Relaxed point defects in ZrTc2 (Fd-3m)

Each is one defect in a periodic cell, named by the atoms that it adds and removes. Nearby atoms may have rearranged, and its site needn't be the most stable one. Unless it was free, the lattice is the bulk crystal's, which may come from another functional.

One Zr vacancy (Tc32Zr15), relaxed in r2SCAN:
47
Lattice="-7.4162 7.4162 0 0 -7.4162 -7.4162 -7.4162 0 7.4162" pbc="T T T"
Tc -7.415 -1.838 -5.564
Tc -9.254 0.001 -5.564
Zr -0.851 -4.711 -4.711
Zr -4.711 -0.851 -4.711
Tc -3.705 -3.705 -3.705
Tc -1.857 -1.857 -3.705
Tc -7.415 0.001 -3.724
Zr -6.482 -2.781 -2.781
Zr -10.197 0.934 -2.781
Tc -1.857 -3.705 -1.857
Tc -3.705 -1.857 -1.857
Tc -7.415 -5.564 -1.838
Tc -12.98 0.001 -1.838
Tc -5.566 0.003 -1.848
Tc -7.413 1.851 -1.848
Zr -4.711 -4.711 -0.851
Zr -8.337 -0.921 -0.921
Zr -0.851 -0.851 -0.851
Zr -4.641 2.775 -0.921
Tc -9.254 -5.564 0.001
Tc -7.415 -3.724 0.001
Tc -12.98 -1.838 0.001
Tc -5.566 -1.848 0.003
Tc -11.141 0.001 0.001
Tc -3.714 0.003 0.003
Tc -9.264 1.851 0.003
Tc -7.413 3.702 0.003
Zr -10.197 -2.781 0.934
Zr -6.489 0.927 0.927
Zr -10.197 4.635 0.92
Tc -7.413 -1.848 1.851
Tc -9.264 0.003 1.851
Tc -11.141 1.853 1.853
Tc -3.714 1.851 1.851
Tc -12.98 3.692 1.853
Tc -5.566 3.702 1.851
Zr -4.641 -0.921 2.775
Zr -8.337 2.775 2.775
Tc -7.413 0.003 3.702
Tc -12.98 1.853 3.692
Tc -5.566 1.851 3.702
Tc -11.114 3.718 3.718
Tc -9.28 5.552 3.718
Zr -10.197 0.92 4.635
Zr -13.912 4.635 4.635
Tc -9.28 3.718 5.552
Tc -11.114 5.552 5.552

One Tc vacancy (Tc31Zr16), relaxed in r2SCAN:
47
Lattice="-7.4162 7.4162 0 0 -7.4162 -7.4162 -7.4162 0 7.4162" pbc="T T T"
Tc -7.425 -1.842 -5.544
Tc -9.258 -0.009 -5.544
Zr -0.917 -4.628 -4.628
Zr -4.628 -0.917 -4.628
Tc -3.708 -3.708 -3.708
Tc -7.416 0 -3.708
Zr -6.499 -2.788 -2.788
Zr -10.205 0.917 -2.788
Tc -5.575 0.009 -1.872
Tc -7.407 1.842 -1.872
Tc -7.425 -5.544 -1.842
Tc -3.706 -1.845 -1.845
Tc -12.96 -0.009 -1.842
Tc -9.261 3.71 -1.845
Zr -8.38 -0.964 -0.964
Zr -4.628 -4.628 -0.917
Zr -0.901 -0.901 -0.901
Zr -4.631 2.785 -0.915
Tc -9.258 -5.544 -0.009
Tc -7.416 -3.708 0
Tc -5.575 -1.872 0.009
Tc -12.96 -1.842 -0.009
Tc -11.124 0 0
Tc -3.708 0 0
Tc -9.289 1.842 0.009
Tc -7.416 3.708 0
Zr -10.205 -2.788 0.917
Zr -6.515 0.901 0.901
Zr -10.201 4.631 0.915
Zr -13.868 0.964 0.964
Tc -7.407 -1.872 1.842
Tc -9.289 0.009 1.842
Tc -3.71 1.845 1.845
Tc -5.571 3.706 1.845
Tc -11.105 1.938 1.938
Tc -12.894 3.727 1.938
Zr -4.631 -0.915 2.785
Zr -8.331 2.785 2.785
Tc -9.261 -1.845 3.71
Tc -7.416 0 3.708
Tc -5.571 1.845 3.706
Tc -12.894 1.938 3.727
Tc -9.355 5.478 3.689
Zr -10.201 0.915 4.631
Zr -13.917 4.631 4.631
Tc -9.355 3.689 5.478
Tc -11.143 5.478 5.478
